Relaxed structures: amorphous Si64Al26B10 oxynitride with 35% N

A learned potential made each cell by melting and quenching, and DFT then relaxed it at 0 K.

A cell of the glass, with its volume free (Al10B4N22O40Si26), relaxed in r2SCAN+rVV10:
102
Lattice="10.687 0 0 0 10.687 0 0 0 10.687" pbc="T T T"
Si 6.918 5.75 0.076
Si 2.352 6.178 0.109
O 1.972 2.827 0.188
N 8.5 4.93 0.341
N 5.349 0.336 0.373
Al 0.649 1.716 0.45
N 0.871 5.29 0.501
N 2.731 9.917 0.497
O 9.83 2.512 0.696
O 5.704 2.846 0.797
O 8.64 8.519 0.817
O 3.296 6.16 1.384
Si 9.087 3.677 1.469
O 6.144 6.312 1.509
O 0.952 0.655 1.764
Si 2.31 10.535 2.044
Si 5.103 0.265 2.089
Si 6.083 3.007 2.325
O 3.626 0.861 2.356
O 7.791 2.889 2.36
Al 0.903 5.063 2.405
Al 4.612 5.632 2.383
O 5.419 9.444 2.406
Al 8.668 9.003 2.506
O 8.247 0.064 2.607
O 10.027 4.314 2.578
Al 5.918 7.825 2.65
O 5.301 4.177 3.002
O 1.186 6.745 3.04
N 5.977 1.494 3.232
O 2.11 4.126 3.238
N 2.382 9.478 3.318
Si 7.829 1.34 3.403
N 4.453 7.032 3.539
Al 2.669 7.701 3.467
O 7.409 8.052 3.507
N 10.064 8.585 3.502
O 9.449 6.134 4.258
Si 0.052 7.176 4.309
O 0.661 2.232 4.378
Si 2.023 3.128 4.498
O 3.462 2.371 4.589
B 10.532 9.332 4.598
Si 4.873 1.586 4.764
O 10.399 10.645 4.839
N 8.493 1.818 4.877
Al 3.095 9.899 4.932
O 4.618 0.031 4.993
B 4.505 7.453 4.984
O 7.703 4.292 5.135
Si 10.217 1.455 5.293
O 1.001 6.009 5.269
Al 7.35 7.82 5.33
N 3.184 7.984 5.378
Si 8.797 5.416 5.537
N 0.475 8.393 5.516
O 5.657 7.553 5.621
Si 7.505 2.871 5.92
O 1.743 3.894 5.948
B 0.787 4.871 5.859
N 5.823 2.378 5.961
O 7.962 9.233 6.102
O 10.108 4.561 6.294
O 8.098 6.571 6.356
Si 1.872 8.323 6.46
N 2.218 10.142 6.674
N 10.516 1.657 6.951
O 3.602 1.445 7.175
Si 4.837 2.493 7.424
N 8.105 3.08 7.525
B 3.202 0.159 7.55
Si 7.609 9.586 7.608
O 7.673 0.496 7.652
Al 9.968 3.267 7.651
O 4.439 4.043 7.703
O 1.592 7.27 7.682
Al 0.563 0.235 7.76
O 6.146 8.978 8.036
O 4.81 6.628 8.376
Si 7.44 1.847 8.468
N 5.729 1.997 8.743
O 8.592 9.142 8.823
Si 4.474 5.126 8.915
N 0.628 9.418 8.892
N 3.404 10.338 8.869
Si 0.76 7.765 9.009
Si 5.767 7.767 9.038
N 0.052 4.146 9.09
O 1.024 0.967 9.509
N 9.985 6.97 9.535
N 2.91 5.063 9.614
N 7.18 7.081 9.751
Si 1.869 10.214 9.751
Si 1.539 4.067 9.992
O 5.705 4.905 10.021
Si 8.629 8.004 9.975
O 7.673 1.671 10.095
Si 10.045 5.368 10.148
O 1.884 7.574 10.205
O 4.897 8.452 10.246
Si 4.229 9.933 10.308
Si 6.029 1.7 10.365

A cell of the glass, with its volume free (Al10B4N20O39Si24), relaxed in r2SCAN+rVV10:
97
Lattice="10.4892 0 0 0 10.4892 0 0 0 10.4892" pbc="T T T"
Al 2.662 4.757 0.188
N 4.525 5.468 0.196
Al 7.709 7.116 0.214
Si 3.744 9.944 0.172
B 8.369 1.909 0.266
N 3.865 8.226 0.325
N 10.053 5.474 0.832
N 8.395 8.776 0.801
O 1.84 6.616 0.945
Al 9.399 3.829 1.215
O 7.834 2.546 1.435
O 3.609 0.074 1.647
N 7.07 6.159 1.641
Si 2.86 7.686 1.578
N 1.968 4.403 1.897
Si 0.813 5.648 1.941
Al 5.305 5.632 1.877
O 4.744 4.1 2.422
Si 8.503 9.313 2.373
O 3.858 6.82 2.549
O 2.001 8.643 2.556
O 7.987 0.31 2.727
O 5.61 1.303 2.682
Si 7.148 1.725 2.726
Si 4.039 0.971 2.923
O 9.657 3.823 2.934
Si 3.216 3.945 2.957
O 10.002 9.305 3.079
N 3.001 2.283 3.209
Si 7.294 6.539 3.239
O 0.493 6.652 3.219
Si 0.759 8.229 3.548
O 7.731 8.232 3.501
O 5.722 6.454 3.778
O 7.424 2.773 3.903
Si 8.63 3.87 4.175
Si 4.119 6.54 4.208
N 3.506 0.232 4.417
N 3.205 5.071 4.369
N 8.072 5.541 4.356
O 0.753 1.035 4.576
Si 2.277 1.534 4.583
O 5.892 9.552 4.783
Al 10.148 10.251 4.907
O 3.89 7.918 5.044
N 0.77 8.749 5.123
Si 7.361 8.991 5.192
Si 4.34 9.533 5.307
O 9.222 3.459 5.587
N 8.454 10.197 5.621
O 2.358 2.748 5.671
Si 2.398 4.377 5.749
Si 7.367 6.011 5.883
O 0.933 5.009 6.037
O 5.903 5.386 6.02
N 7.369 7.679 6.213
Al 9.827 4.675 6.631
Si 0.879 8.285 6.728
O 4.307 10.04 6.855
N 3.298 4.829 7.075
O 8.377 5.579 7.076
O 2.178 7.406 7.112
O 10.141 7.39 7.201
Al 7.962 0.389 7.311
Al 4.999 5.195 7.415
B 4.728 0.702 7.547
O 0.97 9.667 7.636
Al 8.501 7.518 7.746
N 6.167 0.934 7.836
O 9.264 1.472 7.811
Si 2.621 6.105 7.907
O 3.697 1.529 8.056
O 10.144 4.034 8.284
O 4.15 6.692 8.421
O 8.292 9.312 8.438
B 1.052 4.059 8.634
O 5.878 4.418 8.632
N 1.422 2.668 8.654
Si 10.165 2.344 8.783
B 2.908 2.398 8.829
N 1.554 5.371 9.099
Si 1.015 9.554 9.27
O 8.828 6.805 9.372
Si 6.175 1.114 9.545
O 6.288 7.436 9.702
O 0.82 8.04 9.697
N 3.434 3.309 9.791
Al 0.051 6.477 9.835
O 2.377 10.243 9.838
Si 5.02 3.859 9.863
Si 4.773 7.027 9.918
O 10.242 10.374 9.919
Si 8.68 9.85 9.964
O 5.088 10.487 10.016
N 7.725 0.761 10.19
O 5.878 2.541 10.293
N 9.538 2.568 10.359

A cell of the glass, with its volume free (Al10B4N22O40Si26), relaxed in r2SCAN+rVV10:
102
Lattice="10.7608 0 0 0 10.7608 0 0 0 10.7608" pbc="T T T"
N 0.201 2.593 0.003
N 10.052 0.062 0.147
Al 4.422 4.24 0.054
Si 9.364 3.299 0.17
Al 8.191 10.376 0.222
N 3.036 3.078 0.346
O 7.822 8.598 0.326
O 1.029 4.992 0.352
Si 3.347 1.475 0.751
Si 0.388 1.075 0.997
O 8.227 2.53 1.111
Al 6.671 1.47 1.489
N 4.87 1.69 1.484
O 9.5 4.405 1.46
Al 7.422 7.119 1.551
N 1.991 1.09 1.739
O 4.935 4.469 1.73
Si 0.328 4.83 1.817
O 7.854 0.231 2.096
O 2.854 6.022 2.242
O 10.452 0.766 2.43
N 0.21 6.343 2.541
Si 4.929 3.048 2.645
O 8.751 7.399 2.573
Al 8.218 3.541 2.739
N 0.865 3.523 2.838
O 6.166 6.802 2.785
O 6.588 2.758 2.915
Al 4.475 5.871 2.918
Si 9.053 0.639 3.124
Si 2.031 2.143 3.121
Si 1.726 6.668 3.2
B 9.9 7.101 3.153
N 3.603 2.549 3.684
O 2.031 8.211 3.702
O 9.152 2.245 3.772
O 8.539 4.774 3.92
O 4.885 4.517 4.063
Si 10.758 2.872 4.191
O 9.005 10.309 4.257
O 1.091 1.686 4.428
N 4.306 7.118 4.36
O 10.197 7.628 4.422
Si 5.926 7.326 4.451
O 6.382 8.938 4.564
N 1.852 6.071 4.841
Si 2.844 7.542 5
Si 3.978 3.573 5.058
N 10.585 3.967 5.464
Si 8.993 4.65 5.476
O 5.676 0.277 5.665
N 6.585 6.335 5.726
B 5.821 9.68 5.659
Si 9.294 10.083 5.797
Si 1.375 4.793 5.857
Si 9.892 7.411 5.961
O 0.132 10.235 6.045
N 2.639 3.668 6.077
O 8.687 8.575 6.217
O 7.789 3.942 6.305
O 9.217 6.024 6.308
N 5.169 3.423 6.38
O 2.865 8.422 6.367
Si 6.39 4.793 6.548
O 8.473 0.373 6.627
Al 5.749 1.617 6.813
N 5.581 8.806 6.796
Al 7.05 7.722 6.89
O 0.159 7.735 7.111
O 1.227 5.534 7.284
O 2.376 0.468 7.433
Si 0.865 10.702 7.418
Si 4.112 8.311 7.454
Al 3.527 3.214 7.66
B 8.01 0.629 7.896
N 7.081 1.612 8.05
N 3.981 6.61 7.95
O 10.712 1.118 8.175
N 4.464 1.625 8.339
N 6.253 5.258 8.255
Si 2.386 5.906 8.371
O 7.524 7.75 8.515
O 3.814 9.435 8.616
Si 3.464 0.258 8.674
Si 0.344 7.927 8.721
N 0.552 9.604 8.716
B 5.025 5.928 8.761
O 8.562 10.54 8.944
N 2.626 4.288 8.98
O 1.627 7.078 9.219
Si 10.193 10.754 9.268
Al 6.044 1.79 9.479
O 9.831 7.5 9.647
O 8.571 3.921 9.652
Si 7.108 4.757 9.724
Si 8.215 7.453 9.893
O 4.769 5.783 10.094
O 3.074 0.455 10.245
O 6.044 3.489 10.205
Si 1.671 3.685 10.363
O 6.757 0.651 10.654
N 7.524 6.109 10.73

A cell of the glass, with its volume free (Al11B4N21O39Si24), relaxed in r2SCAN+rVV10:
99
Lattice="10.5872 0 0 0 10.5872 0 0 0 10.5872" pbc="T T T"
B 8.32 4.109 0.006
Si 9.62 1.687 0.115
N 0.646 2.439 0.131
Si 2.008 7.584 0.119
Al 0.534 9.994 0.319
O 4.874 0.072 0.461
O 6.035 6.912 0.558
O 9.351 4.652 0.791
Al 9.788 6.585 0.894
N 0.541 8.095 0.931
N 3.358 7.947 1.123
N 3.161 1.667 1.246
Si 1.767 2.642 1.403
O 2.562 4.117 1.413
Al 4.763 9.126 1.429
O 9.236 1.538 1.712
Si 4.684 1.119 1.943
O 8.403 6.913 2.061
N 0.723 10.413 2.124
Al 6.677 7.163 2.157
Si 10.02 4.174 2.428
O 6.289 8.905 2.432
N 6.051 2.048 2.488
Si 0.582 8.785 2.587
N 10.545 5.752 2.662
Al 7.93 2.034 2.809
N 0.791 3 2.804
Si 3.141 7.506 2.772
N 4.158 10.361 2.816
O 8.668 3.609 3.086
Al 0.023 1.162 3.17
O 2.707 6.041 3.266
Al 2.481 4.31 3.421
O 6.361 6.023 3.411
Si 9.375 6.721 3.427
O 9.873 8.278 3.42
O 4.487 7.774 3.576
N 1.934 8.417 3.601
O 3.936 3.377 3.656
Al 2.564 10.191 3.833
Si 5.41 2.835 3.945
O 8.899 0.988 4.043
Al 5.194 9.299 3.981
O 1.3 0.694 4.469
O 6.519 3.792 4.654
Si 7.004 5.394 4.723
O 5.28 1.47 4.849
N 8.649 6.02 4.812
Al 1.982 6.72 5.02
O 2.003 4.818 5.119
N 3.909 10.065 5.286
Si 8.976 0.403 5.616
O 9.787 9.59 5.607
B 4.436 0.784 5.657
B 1.263 3.901 5.88
N 0.407 7.152 5.891
Si 9.832 5.908 6.124
O 3.187 7.441 6.065
O 7.483 10.554 6.101
Al 1.114 1.028 6.221
O 1.766 2.685 6.206
N 10.497 4.307 6.186
O 6.423 5.876 6.175
N 5.662 8.509 6.321
N 9.899 1.486 6.487
Si 3.957 8.776 6.451
Si 0.189 8.738 6.592
O 4.181 1.312 6.874
N 1.425 9.889 7.03
Si 9.82 3.042 7.122
Si 6.285 7.105 7.203
Si 6.777 9.565 7.202
O 8.3 3.475 7.484
O 9.086 6.121 7.557
N 7.502 8.167 7.872
O 3.792 9.292 7.999
O 10.081 8.534 8.058
O 6.113 0.063 8.234
Si 5.144 1.375 8.159
O 6.053 2.686 8.276
O 0.13 2.995 8.482
O 5.549 6.469 8.511
Si 8.946 7.47 8.474
Si 2.237 9.453 8.477
Si 7.405 3.335 8.814
O 1.931 7.981 9.131
O 4.034 1.602 9.282
O 2.231 3.741 9.396
B 1.019 3.075 9.476
N 7.185 4.713 9.868
N 2.098 10.381 9.918
Si 5.845 5.813 9.979
O 9.047 7.04 9.991
O 9.782 0.206 10.115
N 8.397 2.73 10.111
O 4.44 4.997 10.292
Si 3.375 0.723 10.425
Si 2.882 4.748 10.491
O 1.854 5.979 10.556

A cell of the glass, with its volume free (Al10B4N22O40Si26), relaxed in r2SCAN+rVV10:
102
Lattice="10.5194 0 0 0 10.5194 0 0 0 10.5194" pbc="T T T"
O 0.423 7.534 0.131
Al 7.301 1.47 0.205
O 1.746 4.503 0.207
N 5.665 2.285 0.318
Si 7.155 6.611 0.282
Si 2.061 7.573 0.294
O 2.666 9.097 0.258
Al 6.762 9.244 0.469
O 9.245 3.954 0.722
Si 10.039 2.563 0.775
O 6.119 7.677 0.926
O 8.853 9.07 0.859
O 0.587 10.462 0.946
Al 2.002 0.936 1.061
N 8.887 1.378 1.128
Si 9.719 7.649 1.241
N 8.564 6.438 1.275
O 3.484 3.31 1.424
Si 9.605 10.427 1.503
Si 5.07 3.049 1.694
Si 2.02 3.992 1.727
O 2.574 7.108 1.744
O 6.595 0.053 1.759
N 0.916 2.581 1.806
O 5.732 4.512 1.87
Al 8.853 4.862 2.143
O 1.174 5.218 2.509
O 2.788 0.753 2.602
N 0.084 7.767 2.717
Si 1.511 6.795 2.935
N 9.561 9.994 3.136
N 5.096 2.026 3.178
Si 6.363 0.75 3.272
O 7.531 4.444 3.306
Si 5.947 5.126 3.4
O 6.438 6.713 3.376
B 0.1 9.036 3.443
Si 0.627 2.863 3.51
O 9.783 3.805 3.462
Si 3.407 1.773 3.647
N 2.375 3.372 3.7
O 4.267 4.92 3.652
N 7.814 1.446 3.922
Al 8.257 3.175 4.273
O 1.02 9.434 4.329
O 5.819 10.098 4.319
Si 9.225 0.561 4.368
B 3.278 4.372 4.372
N 2.107 7.01 4.445
N 0.148 1.638 4.585
Si 6.727 6.889 4.968
O 2.949 1.444 5.193
N 6.116 5.288 5.38
O 5.331 7.707 5.453
Al 2.047 8.588 5.459
Si 5.115 9.383 5.607
O 3.206 4.784 5.71
N 8.043 7.616 5.7
O 3.557 9.481 5.678
Si 1.416 1.448 5.779
Al 1.811 5.948 5.816
O 7.953 3.672 5.857
N 9.001 10.262 5.852
N 0.138 5.379 6.143
Al 4.526 6.098 6.162
B 6.858 4.338 6.311
Al 9.678 6.887 6.529
Si 7.844 9.167 6.459
O 1.211 0.09 6.632
O 1.144 2.738 6.732
O 0.317 8.346 6.707
O 2.786 7.115 6.782
N 6.249 9.719 6.964
Si 10.259 9.932 6.998
Si 0.458 4.136 7.223
N 6.519 4.195 7.659
N 4.86 6.404 7.949
O 8.7 8.898 7.889
O 9.609 3.587 8.01
O 9.851 0.591 8.136
O 1.603 4.712 8.199
O 9.007 6.535 8.154
Si 3.495 7.366 8.27
O 3.282 9.004 8.334
O 5.204 1.36 8.37
Si 6.002 10.471 8.528
B 8.47 7.68 8.606
Si 9.611 2.036 8.731
Si 5.489 5.014 8.747
Al 7.897 4.166 8.88
N 4.093 3.955 9.209
O 8.098 2.386 9.303
Si 2.625 4.878 9.443
O 7.252 0.007 9.632
Si 4.437 2.226 9.619
N 2.78 6.619 9.598
O 7.611 7.801 9.629
O 5.143 9.632 9.735
Si 3.495 9.934 9.688
O 0.227 2.269 9.849
N 6.76 5.239 9.918
N 3.158 1.058 10.042

A cell of the glass, with its volume free (Al10B4N20O39Si24), relaxed in r2SCAN+rVV10:
97
Lattice="10.4863 0 0 0 10.4863 0 0 0 10.4863" pbc="T T T"
B 3.17 8.051 0.127
N 8.011 1.031 0.283
O 3.051 1.169 0.502
Al 1.631 10.354 0.547
Si 4.304 10.451 0.483
Si 9.688 1.477 0.676
N 3.095 9.274 0.852
Si 8.426 3.959 0.996
B 5.153 7.021 1.066
Si 2.895 2.704 1.242
O 5.436 0.758 1.34
N 6.903 3.32 1.25
N 0.126 0.365 1.531
Si 6.821 1.598 1.491
O 5.322 5.768 1.461
O 9.53 2.872 1.63
O 8.618 5.39 1.818
B 9.589 6.255 1.754
N 0.057 7.114 1.837
O 4.205 3.191 1.979
Al 5.564 4.22 2.133
O 5.512 8.023 2.05
O 1.673 2.558 2.228
Si 10.345 10.305 3.049
N 7.152 1.449 3.175
O 1.053 9.146 3.347
O 8.849 9.8 3.333
Al 0.424 2.704 3.372
Si 0.584 7.514 3.357
Si 5.95 7.892 3.597
O 3.285 0.355 3.748
O 6.206 4.251 3.838
O 7.235 6.947 3.827
O 1.809 6.668 3.958
Si 7.672 0.146 4.085
O 9.283 2.728 4.234
Al 7.49 3.015 4.191
N 0.479 0.832 4.321
O 6.539 9.373 4.26
O 9.826 7.518 4.405
N 1.005 4.038 4.504
Si 1.929 10.357 4.577
O 4.237 2.827 4.808
O 8.814 5.122 4.774
Si 3.98 1.309 4.914
Si 8.476 6.74 4.864
N 4.8 7.915 4.897
Si 1.935 5.377 4.964
Al 5.144 4.208 5.331
N 3.572 5.332 5.387
Si 10.15 4.417 5.468
O 2.256 9.094 5.523
N 5.236 0.509 5.717
N 8.064 0.633 5.677
Al 9.781 1.512 5.721
Si 5.461 9.293 5.699
O 2.563 1.136 5.823
N 6.74 2.985 6.127
Si 4.266 6.717 6.064
O 0.554 5.765 6.162
Si 6.629 1.241 6.459
O 5.73 5.916 6.506
N 8.292 7.128 6.475
N 9.593 3.295 6.627
Si 2.203 8.668 7.12
Si 7.987 3.471 7.25
Al 10.045 7.022 7.235
O 5.792 8.889 7.177
N 0.441 0.977 7.362
Si 2.192 1.016 7.438
N 3.367 7.419 7.361
N 0.513 8.554 7.417
Si 7.09 6.398 7.45
O 2.78 10.044 7.844
N 7.728 4.908 8.046
O 6.571 0.916 8.069
O 2.988 2.173 8.225
Al 10.367 2.624 8.301
O 1.084 3.873 8.28
Si 10.473 9.955 8.272
O 8.457 2.33 8.427
O 3.577 4.832 8.494
O 8.859 10.157 8.544
O 9.685 6.241 8.756
O 6.701 7.2 8.778
Si 2.55 3.655 8.861
Al 5.513 8.475 8.912
Si 7.882 0.877 9.047
B 8.834 5.245 8.981
Al 3.369 6.462 9.016
O 0.809 9.945 9.617
O 5.151 9.987 9.683
O 0.029 1.95 9.902
O 9.008 4.384 10.046
O 2.184 7.346 9.986
N 4.52 7.409 10.27
O 2.535 3.633 10.473
